Relaxed structures: monolayer WSSe (S side down) on Rh(111)

The learned potential PET-MAD placed the sheet on the contact. DFT then relaxed the sheet and the contact's outer planes.

The sheet on a slab of the contact (Rh52S9Se9W9), relaxed in r2SCAN+rVV10:
79
Lattice="9.699 0 0 -4.8495 8.3996 0 0 0 26.0534" pbc="T T F"
Rh 0 0 7.03
Rh 2.611 0.646 7.03
Rh 5.223 1.292 7.03
Rh 7.834 1.938 7.03
Rh 0.746 2.584 7.03
Rh 3.357 3.231 7.03
Rh 5.969 3.877 7.03
Rh -1.119 4.523 7.03
Rh 1.492 5.169 7.03
Rh 4.103 5.815 7.03
Rh -2.984 6.461 7.03
Rh -0.373 7.107 7.03
Rh 2.238 7.753 7.03
Rh 8.207 0.431 9.175
Rh 1.119 1.077 9.175
Rh 3.73 1.723 9.175
Rh 6.342 2.369 9.175
Rh -0.746 3.015 9.175
Rh 1.865 3.661 9.175
Rh 4.476 4.308 9.175
Rh -2.611 4.954 9.175
Rh 0 5.6 9.175
Rh 2.611 6.246 9.175
Rh 5.223 6.892 9.175
Rh -1.865 7.538 9.175
Rh 0.746 8.184 9.175
Rh 4.103 0.215 11.316
Rh 6.715 0.862 11.316
Rh -0.373 1.508 11.316
Rh 2.238 2.154 11.316
Rh 4.849 2.8 11.316
Rh 7.461 3.446 11.316
Rh 0.373 4.092 11.316
Rh 2.984 4.738 11.316
Rh 5.596 5.384 11.316
Rh -1.492 6.03 11.316
Rh 1.119 6.677 11.316
Rh 3.73 7.323 11.316
Rh -3.357 7.969 11.316
Rh 2.628 0.662 13.474
Rh 5.204 1.298 13.472
Rh 7.759 1.933 13.527
Rh 0.702 2.533 13.526
Rh 3.362 3.209 13.472
Rh 5.944 3.939 13.526
Rh 1.533 5.106 13.529
Rh 4.113 5.844 13.476
Rh -2.952 6.529 13.528
Rh -0.306 7.096 13.528
Rh 2.26 7.73 13.476
Rh 4.821 8.394 13.474
Rh -1.121 4.523 13.558
S 3.713 1.722 15.643
S 3.714 7.32 15.621
S 7.015 1.728 15.731
S 0.506 1.808 15.733
S 5.396 4.458 15.733
S 2.058 4.578 15.735
S -2.777 7.257 15.734
S 0.395 7.298 15.736
S -1.132 4.521 15.8
W 3.724 5.456 17.234
W 2.095 8.246 17.233
W -4.373 8.26 17.232
W 5.341 2.625 17.271
W -1.113 2.666 17.319
W 2.119 2.678 17.272
W -2.75 5.429 17.32
W 0.462 5.467 17.322
W -1.165 8.261 17.272
Se 3.715 7.321 18.923
Se 0.516 1.714 18.971
Se 3.715 1.722 18.969
Se 6.952 1.687 18.972
Se -1.134 4.52 19.039
Se 2.128 4.543 18.973
Se 5.309 4.494 18.971
Se -2.784 7.334 18.972
Se 0.471 7.355 18.973

The sheet on a slab of the contact (Rh65S9Se9W9), relaxed in r2SCAN+rVV10:
92
Lattice="9.699 0 0 -4.8495 8.3996 0 0 0 28.2503" pbc="T T F"
Rh 4.103 0.215 7.02
Rh 6.715 0.862 7.02
Rh -0.373 1.508 7.02
Rh 2.238 2.154 7.02
Rh 4.849 2.8 7.02
Rh 7.461 3.446 7.02
Rh 0.373 4.092 7.02
Rh 2.984 4.738 7.02
Rh 5.596 5.384 7.02
Rh -1.492 6.03 7.02
Rh 1.119 6.677 7.02
Rh 3.73 7.323 7.02
Rh -3.357 7.969 7.02
Rh 0 0 9.161
Rh 2.611 0.646 9.161
Rh 5.223 1.292 9.161
Rh 7.834 1.938 9.161
Rh 0.746 2.584 9.161
Rh 3.357 3.231 9.161
Rh 5.969 3.877 9.161
Rh -1.119 4.523 9.161
Rh 1.492 5.169 9.161
Rh 4.103 5.815 9.161
Rh -2.984 6.461 9.161
Rh -0.373 7.107 9.161
Rh 2.238 7.753 9.161
Rh 8.207 0.431 11.333
Rh 1.119 1.077 11.333
Rh 3.73 1.723 11.333
Rh 6.342 2.369 11.333
Rh -0.746 3.015 11.333
Rh 1.865 3.661 11.333
Rh 4.476 4.308 11.333
Rh -2.611 4.954 11.333
Rh 0 5.6 11.333
Rh 2.611 6.246 11.333
Rh 5.223 6.892 11.333
Rh -1.865 7.538 11.333
Rh 0.746 8.184 11.333
Rh 4.103 0.215 13.511
Rh 6.715 0.862 13.511
Rh -0.373 1.508 13.511
Rh 2.238 2.154 13.511
Rh 4.849 2.8 13.511
Rh 7.461 3.446 13.511
Rh 0.373 4.092 13.511
Rh 2.984 4.738 13.511
Rh 5.596 5.384 13.511
Rh -1.492 6.03 13.511
Rh 1.119 6.677 13.511
Rh 3.73 7.323 13.511
Rh -3.357 7.969 13.511
Rh 0.755 2.618 15.644
Rh -1.095 4.499 15.643
Rh 1.461 5.162 15.642
Rh 4.12 5.83 15.645
Rh -3.003 6.467 15.644
Rh 4.853 8.381 15.642
Rh 2.582 0.714 15.723
Rh 7.877 1.875 15.721
Rh 3.39 3.3 15.723
Rh 6.043 3.865 15.724
Rh -0.449 7.1 15.72
Rh 2.192 7.695 15.722
Rh 5.221 1.291 15.763
S 0.365 4.077 17.845
S 2.042 1.212 17.941
S 8.408 1.337 17.939
S 3.568 4.013 17.942
S 6.741 4.061 17.942
S -1.183 6.885 17.938
S 5.211 6.877 17.871
S 2.009 6.964 17.938
S 5.215 1.281 18.001
W 0.372 2.215 19.446
W -1.253 5.005 19.445
W 1.974 5.016 19.445
W 3.595 2.188 19.526
W 6.812 2.227 19.525
W 5.18 5.017 19.484
W -2.856 7.781 19.483
W 0.387 7.821 19.523
W 3.618 7.838 19.482
Se 0.364 4.079 21.138
Se 1.959 1.252 21.18
Se 5.215 1.278 21.239
Se 8.472 1.302 21.182
Se 3.563 4.089 21.182
Se 6.819 4.112 21.179
Se -1.244 6.845 21.18
Se 2.014 6.873 21.178
Se 5.213 6.879 21.179
